Relaxed crystal structures

KSrBiHfO6 (F-43m), relaxed in r2SCAN:
{"group": "F-43m", "cell": {"a": 8.269}, "sites": [["K", "4a", 0, 0, 0], ["Sr", "4b", 0.5, 0.5, 0.5], ["Bi", "4c", 0.25, 0.25, 0.25], ["Hf", "4d", 0.75, 0.75, 0.75], ["O", "24g", 0.5011, 0.25, 0.25]]}

SrCaHf2O6 (Imm2), relaxed in r2SCAN:
{"group": "Imm2", "cell": {"a": 5.761, "b": 8.043, "c": 5.729}, "sites": [["Sr", "2a", 0, 0, 0], ["Ca", "2b", 0, 0.5, 0.0335], ["Hf", "4d", 0, 0.2501, 0.5109], ["O", "2a", 0, 0, 0.4262], ["O", "2b", 0, 0.5, 0.618], ["O", "8e", 0.2414, 0.303, 0.2502]]}

Sr4Hf3GeO12 (P-1), relaxed in r2SCAN:
{"group": "P-1", "cell": {"a": 5.66, "b": 5.66, "c": 8.104, "alpha": 90.03, "beta": 90.13, "gamma": 89.82}, "sites": [["Sr", "2i", 0.0013, 0.4989, 0.7415], ["Sr", "2i", 0.494, -0.0043, 0.2611], ["Hf", "1a", 0, 0, 0], ["Hf", "1b", 0, 0, 0.5], ["Hf", "1e", 0.5, 0.5, 0], ["Ge", "1h", 0.5, 0.5, 0.5], ["O", "2i", 0.0252, 0.9708, 0.2514], ["O", "2i", 0.1927, 0.3081, 0.0037], ["O", "2i", 0.2679, 0.2525, 0.4963], ["O", "2i", 0.2531, 0.7323, 0.5228], ["O", "2i", 0.307, 0.8061, 0.977], ["O", "2i", 0.4816, 0.5278, 0.2617]]}

Sr4Hf3SnO12 (P-1), relaxed in r2SCAN:
{"group": "P-1", "cell": {"a": 5.779, "b": 5.757, "c": 8.147, "alpha": 90.02, "beta": 89.96, "gamma": 89.98}, "sites": [["Sr", "2i", 0.0256, 0.5045, 0.7486], ["Sr", "2i", 0.4751, 0.0061, 0.2511], ["Hf", "1a", 0, 0, 0], ["Hf", "1b", 0, 0, 0.5], ["Hf", "1e", 0.5, 0.5, 0], ["Sn", "1h", 0.5, 0.5, 0.5], ["O", "2i", 0.0144, 0.9332, 0.2502], ["O", "2i", 0.2151, 0.2852, 0.0345], ["O", "2i", 0.2225, 0.2793, 0.4647], ["O", "2i", 0.2788, 0.7774, 0.5362], ["O", "2i", 0.2851, 0.7851, 0.9651], ["O", "2i", 0.5135, 0.5676, 0.251]]}
